Crystal record: Na2MnGeS4 (I-4)

Na2MnGeS4 was built from Ag2MnGeS4 (I-4; itself a constructed crystal) by replacing Ag by Na.

We optimised the atoms and lattice with plane-wave r2SCAN, keeping the symmetry. For comparison we relaxed it with the hybrid HSE06 and PBEsol.

Computing times, on virtual CPUs of a shared AMD EPYC server
Method | k-points | One run
r2SCAN | 5×5×3 | 58 s on 2 CPUs
PBEsol | 5×5×3 | 67 s on 1 CPU
r2SCAN+rVV10 | 5×5×3 | 34 s on 2 CPUs
HSE06 | 3×3×2 | 65 s on 2 CPUs
HISS | 3×3×2 | 74 s on 2 CPUs
PBEsol+DMFT (w2dynamics) | 6×6×6 | not given
One run is the wall time to compute the 16-atom cell from scratch, at fixed geometry with those k-points, plus any analysis of its bands, orbitals and charges, which differs between methods. Semilocal runs correct the energies, forces and stresses of HSE06 and HISS for a coarse k-mesh, and a single run's time leaves them out. DMFT's k-points and times are for primitive cells, which can have fewer atoms, and one run covers its bands and all the iterations of its loop.

The cell's proportions changed by 37% as it relaxed. The formation energy's elemental references include antiferromagnetic fcc Mn and the S8 molecule. The HSE06 k-mesh is coarse, which can put its gap about 0.05 eV off. Bulk Na2MnGeS4 was computed with one antiparallel order, which can lower its symmetry. At its relaxed geometry under PBEsol, the parallel order ends about 35 meV per magnetic atom higher, and no other order was tried.

data_Na2MnGeS4
_symmetry_space_group_name_H-M 'I-4'
_symmetry_Int_Tables_number 82
_cell_length_a 6.4
_cell_length_b 6.4
_cell_length_c 9.2
_cell_angle_alpha 90
_cell_angle_beta 90
_cell_angle_gamma 90
loop_
_atom_site_label
_atom_site_fract_x
_atom_site_fract_y
_atom_site_fract_z
S1 0.2723 0.1876 0.3776
Mn1 0 0 0.5
Ge1 0.5 0 0.25
Na1 0 0 0
Na2 0 0.5 0.25

Property | Method and value
Band gap (eV) | r2SCAN gives 2.10, HSE06 gives 3.40, PBEsol gives 0.99
Formation energy (eV/atom) | r2SCAN gives −1.042, HSE06 gives −1.004, PBEsol gives −0.764
Volume per atom (Å³) | r2SCAN gives 23.55, HSE06 gives 24.14, PBEsol gives 22.84
Harmonic-mean electron mass (m_e) | r2SCAN gives 3.245, HSE06 gives 0.820, PBEsol gives 1.823

In r2SCAN the gap is indirect; the valence edge is mainly S p and Mn d. Dynamical mean-field theory (PBEsol+DMFT in w2dynamics; U = 6 eV and J = 0.76 eV on Mn d; a static U of 3 eV on S p) describes the paramagnet at 600 K. Such results depend on U and J, and a gap is typically 0.6 eV off. The paramagnet is an insulator, whose states are 27% Mn d just below the gap and 8% just above. It has a gap of about 2.6 eV and unscreened d moments of up to 4.8 μB.

At 0 K, r2SCAN finds no imaginary vibration at the zone centre, though PBEsol finds almost no stiffness against one strain.